Relaxed surfaces of Bi2OSe2 (P4/nmm)

Miller indices refer to the conventional cell with roughly a = 4.1 Å, c = 15.0 Å. A slab's termination, or an adsorbate's site, needn't be the most stable one. Unless it was free, the lattice is the bulk crystal's, which may come from another functional.

A (001) slab (4 Bi, 2 O and 4 Se atoms), relaxed in RPBE:
10
Lattice="4.0401 0 0 0 4.0401 0 0 0 26.2352" pbc="T T F"
Se 1.01 1.01 6.802
Bi 3.03 3.03 7.581
Se 3.03 3.03 10.265
Bi 1.01 1.01 11.845
O 3.03 1.01 13.118
O 1.01 3.03 13.118
Bi 3.03 3.03 14.391
Se 1.01 1.01 15.97
Bi 1.01 1.01 18.654
Se 3.03 3.03 19.433

A (001) slab with H added as an adsorbate (8 Bi, 1 H, 4 O and 8 Se atoms, net moment 0.1 μB), relaxed in RPBE with the first 14 atoms held:
21
Lattice="4.0401 4.0401 0 -4.0401 4.0401 0 0 0 26.2352" pbc="T T F"
Se 1.01 1.01 5.552
Se 1.01 5.05 5.552
Bi -1.01 3.03 6.331
Bi 3.03 3.03 6.331
Se -1.01 3.03 9.015
Se 3.03 3.03 9.015
Bi 1.01 1.01 10.595
Bi 1.01 5.05 10.595
O -1.01 1.01 11.868
O -3.03 3.03 11.868
O 1.01 3.03 11.868
O -1.01 5.05 11.868
Bi -1.01 3.03 13.141
Bi 3.03 3.03 13.141
Se 0.999 0.999 14.748
Se 1.017 5.055 14.708
Bi 1.213 1.215 17.411
Bi 1.046 5.083 17.39
Se -0.926 3.117 17.85
Se 3.408 3.42 19.104
H 3.815 3.859 20.484

A (001) slab with H added as an adsorbate (8 Bi, 1 H, 4 O and 8 Se atoms, net moment 1 μB), relaxed in RPBE with the first 14 atoms held:
21
Lattice="4.0401 4.0401 0 -4.0401 4.0401 0 0 0 26.2352" pbc="T T F"
Se 1.01 1.01 5.552
Se 1.01 5.05 5.552
Bi -1.01 3.03 6.331
Bi 3.03 3.03 6.331
Se -1.01 3.03 9.015
Se 3.03 3.03 9.015
Bi 1.01 1.01 10.595
Bi 1.01 5.05 10.595
O -1.01 1.01 11.868
O -3.03 3.03 11.868
O 1.01 3.03 11.868
O -1.01 5.05 11.868
Bi -1.01 3.03 13.141
Bi 3.03 3.03 13.141
Se -3.027 5.052 14.635
Se 1.01 5.05 14.751
Bi 1.003 5.046 17.413
Bi -3.025 5.053 17.644
Se -1.004 3.034 18.176
Se -1.004 7.071 18.177
H 1.007 1.009 19.527

A (001) slab with H added as an adsorbate (8 Bi, 1 H, 4 O and 8 Se atoms, net moment 0.8 μB), relaxed in RPBE with the first 14 atoms held:
21
Lattice="4.0401 4.0401 0 -4.0401 4.0401 0 0 0 26.2352" pbc="T T F"
Se 1.01 1.01 5.552
Se 1.01 5.05 5.552
Bi -1.01 3.03 6.331
Bi 3.03 3.03 6.331
Se -1.01 3.03 9.015
Se 3.03 3.03 9.015
Bi 1.01 1.01 10.595
Bi 1.01 5.05 10.595
O -1.01 1.01 11.868
O -3.03 3.03 11.868
O 1.01 3.03 11.868
O -1.01 5.05 11.868
Bi -1.01 3.03 13.141
Bi 3.03 3.03 13.141
Se -2.893 5.044 14.819
Se 1.146 5.055 14.816
Bi -1.368 4.748 17.069
Bi 2.671 5.343 17.068
Se -2.996 3.026 18.47
Se 1.178 3.026 18.505
H 2.043 3.032 19.718

A (001) slab (8 Bi, 4 O and 8 Se atoms), relaxed in RPBE with the first 14 atoms held:
20
Lattice="4.0401 4.0401 0 -4.0401 4.0401 0 0 0 26.2352" pbc="T T F"
Se 1.01 1.01 5.552
Se 1.01 5.05 5.552
Bi -1.01 3.03 6.331
Bi 3.03 3.03 6.331
Se -1.01 3.03 9.015
Se 3.03 3.03 9.015
Bi 1.01 1.01 10.595
Bi 1.01 5.05 10.595
O -1.01 1.01 11.868
O -3.03 3.03 11.868
O 1.01 3.03 11.868
O -1.01 5.05 11.868
Bi -1.01 3.03 13.141
Bi 3.03 3.03 13.141
Se 1.015 1.015 14.696
Se 1.015 5.055 14.697
Bi 1.024 1.024 17.37
Bi 1.024 5.065 17.37
Se -0.994 3.047 17.961
Se 3.046 3.046 17.96

A (001) slab with N added as an adsorbate (8 Bi, 1 N, 4 O and 8 Se atoms, net moment 1 μB), relaxed in RPBE with the first 14 atoms held:
21
Lattice="4.0401 4.0401 0 -4.0401 4.0401 0 0 0 26.2352" pbc="T T F"
Se 1.01 1.01 5.552
Se 1.01 5.05 5.552
Bi -1.01 3.03 6.331
Bi 3.03 3.03 6.331
Se -1.01 3.03 9.015
Se 3.03 3.03 9.015
Bi 1.01 1.01 10.595
Bi 1.01 5.05 10.595
O -1.01 1.01 11.868
O -3.03 3.03 11.868
O 1.01 3.03 11.868
O -1.01 5.05 11.868
Bi -1.01 3.03 13.141
Bi 3.03 3.03 13.141
Se -3.014 5.063 14.709
Se 0.998 5.069 14.698
Bi -2.877 5.135 17.395
Bi 0.892 5.125 17.385
N -0.987 6.43 17.667
Se -1.009 2.982 17.968
Se 3.048 3.379 19.228

A (001) slab with N added as an adsorbate (8 Bi, 1 N, 4 O and 8 Se atoms, net moment 0.1 μB), relaxed in RPBE with the first 14 atoms held:
21
Lattice="4.0401 4.0401 0 -4.0401 4.0401 0 0 0 26.2352" pbc="T T F"
Se 1.01 1.01 5.552
Se 1.01 5.05 5.552
Bi -1.01 3.03 6.331
Bi 3.03 3.03 6.331
Se -1.01 3.03 9.015
Se 3.03 3.03 9.015
Bi 1.01 1.01 10.595
Bi 1.01 5.05 10.595
O -1.01 1.01 11.868
O -3.03 3.03 11.868
O 1.01 3.03 11.868
O -1.01 5.05 11.868
Bi -1.01 3.03 13.141
Bi 3.03 3.03 13.141
Se 0.974 1.038 14.729
Se 1.031 5.083 14.708
Bi 0.946 1.247 17.436
Bi 0.686 5.432 17.383
Se -1.143 2.982 18.019
N -0.136 7.512 18.279
Se 2.292 3.589 19.053

A (001) slab (4 Bi, 2 O and 4 Se atoms), relaxed in r2SCAN+rVV10:
10
Lattice="4.0401 0 0 0 4.0401 0 0 0 26.1553" pbc="T T F"
Se 1.01 1.01 7.121
Bi 3.03 3.03 7.768
Se 3.03 3.03 10.397
Bi 1.01 1.01 11.856
O 3.03 1.01 13.078
O 1.01 3.03 13.078
Bi 3.03 3.03 14.3
Se 1.01 1.01 15.759
Bi 1.01 1.01 18.387
Se 3.03 3.03 19.034

A (001) slab with CO added as an adsorbate (16 Bi, 1 C, 9 O and 16 Se atoms), relaxed in r2SCAN+rVV10 with the first 24 atoms held:
42
Lattice="8.0802 0 0 0 8.0802 0 0 0 26.1553" pbc="T T F"
Se 1.01 1.01 5.871
Se 5.05 1.01 5.871
Se 1.01 5.05 5.871
Se 5.05 5.05 5.871
Bi 3.03 3.03 6.518
Bi 7.07 3.03 6.518
Bi 3.03 7.07 6.518
Bi 7.07 7.07 6.518
Se 3.03 3.03 9.147
Se 7.07 3.03 9.147
Se 3.03 7.07 9.147
Se 7.07 7.07 9.147
Bi 1.01 1.01 10.606
Bi 5.05 1.01 10.606
Bi 1.01 5.05 10.606
Bi 5.05 5.05 10.606
O 3.03 1.01 11.828
O 7.07 1.01 11.828
O 1.01 3.03 11.828
O 5.05 3.03 11.828
O 3.03 5.05 11.828
O 7.07 5.05 11.828
O 1.01 7.07 11.828
O 5.05 7.07 11.828
Bi 3.026 3.026 13.05
Bi 7.069 3.026 13.05
Bi 3.026 7.069 13.05
Bi 7.07 7.069 13.05
Se 1.011 1.006 14.505
Se 5.051 1.008 14.509
Se 1.011 5.048 14.51
Se 5.051 5.05 14.512
Bi 1.014 1.065 17.142
Bi 5.055 1.066 17.137
Bi 1.014 5.111 17.137
Bi 5.054 5.11 17.139
Se 3.034 3.237 17.797
Se 7.079 3.239 17.798
Se 3.041 7.277 17.802
Se 7.072 7.275 17.803
C 1.012 1.618 20.399
O 1.011 2.144 21.395

A (001) slab (16 Bi, 8 O and 16 Se atoms), relaxed in HSE06+D4 with the first 24 atoms held:
40
Lattice="8.0802 0 0 0 8.0802 0 0 0 26.1553" pbc="T T F"
Se 1.01 1.01 5.871
Se 5.05 1.01 5.871
Se 1.01 5.05 5.871
Se 5.05 5.05 5.871
Bi 3.03 3.03 6.518
Bi 7.07 3.03 6.518
Bi 3.03 7.07 6.518
Bi 7.07 7.07 6.518
Se 3.03 3.03 9.147
Se 7.07 3.03 9.147
Se 3.03 7.07 9.147
Se 7.07 7.07 9.147
Bi 1.01 1.01 10.606
Bi 5.05 1.01 10.606
Bi 1.01 5.05 10.606
Bi 5.05 5.05 10.606
O 3.03 1.01 11.828
O 7.07 1.01 11.828
O 1.01 3.03 11.828
O 5.05 3.03 11.828
O 3.03 5.05 11.828
O 7.07 5.05 11.828
O 1.01 7.07 11.828
O 5.05 7.07 11.828
Bi 3.03 3.03 13.032
Bi 7.07 3.03 13.032
Bi 3.03 7.07 13.032
Bi 7.07 7.07 13.032
Se 1.01 1.01 14.449
Se 5.05 1.01 14.449
Se 1.01 5.05 14.449
Se 5.05 5.05 14.449
Bi 1.01 1.01 17.05
Bi 5.05 1.01 17.05
Bi 1.01 5.05 17.05
Bi 5.05 5.05 17.05
Se 3.03 3.03 17.625
Se 7.07 3.03 17.625
Se 3.03 7.07 17.625
Se 7.07 7.07 17.625

A (001) slab with CO added as an adsorbate (16 Bi, 1 C, 9 O and 16 Se atoms), relaxed in HSE06+D4 with the first 24 atoms held:
42
Lattice="8.0802 0 0 0 8.0802 0 0 0 26.1553" pbc="T T F"
Se 1.01 1.01 5.871
Se 5.05 1.01 5.871
Se 1.01 5.05 5.871
Se 5.05 5.05 5.871
Bi 3.03 3.03 6.518
Bi 7.07 3.03 6.518
Bi 3.03 7.07 6.518
Bi 7.07 7.07 6.518
Se 3.03 3.03 9.147
Se 7.07 3.03 9.147
Se 3.03 7.07 9.147
Se 7.07 7.07 9.147
Bi 1.01 1.01 10.606
Bi 5.05 1.01 10.606
Bi 1.01 5.05 10.606
Bi 5.05 5.05 10.606
O 3.03 1.01 11.828
O 7.07 1.01 11.828
O 1.01 3.03 11.828
O 5.05 3.03 11.828
O 3.03 5.05 11.828
O 7.07 5.05 11.828
O 1.01 7.07 11.828
O 5.05 7.07 11.828
Bi 3.027 3.033 13.031
Bi 7.07 3.033 13.031
Bi 3.027 7.076 13.032
Bi 7.071 7.076 13.032
Se 1.01 1.002 14.439
Se 5.05 1.005 14.45
Se 1.011 5.045 14.452
Se 5.051 5.047 14.451
Bi 1.012 1.047 17.048
Bi 5.052 1.047 17.053
Bi 1.014 5.09 17.054
Bi 5.053 5.091 17.052
Se 3.033 3.262 17.646
Se 7.075 3.262 17.646
Se 3.037 7.303 17.653
Se 7.071 7.303 17.653
C 1.024 1.628 20.315
O 1.031 2.115 21.325
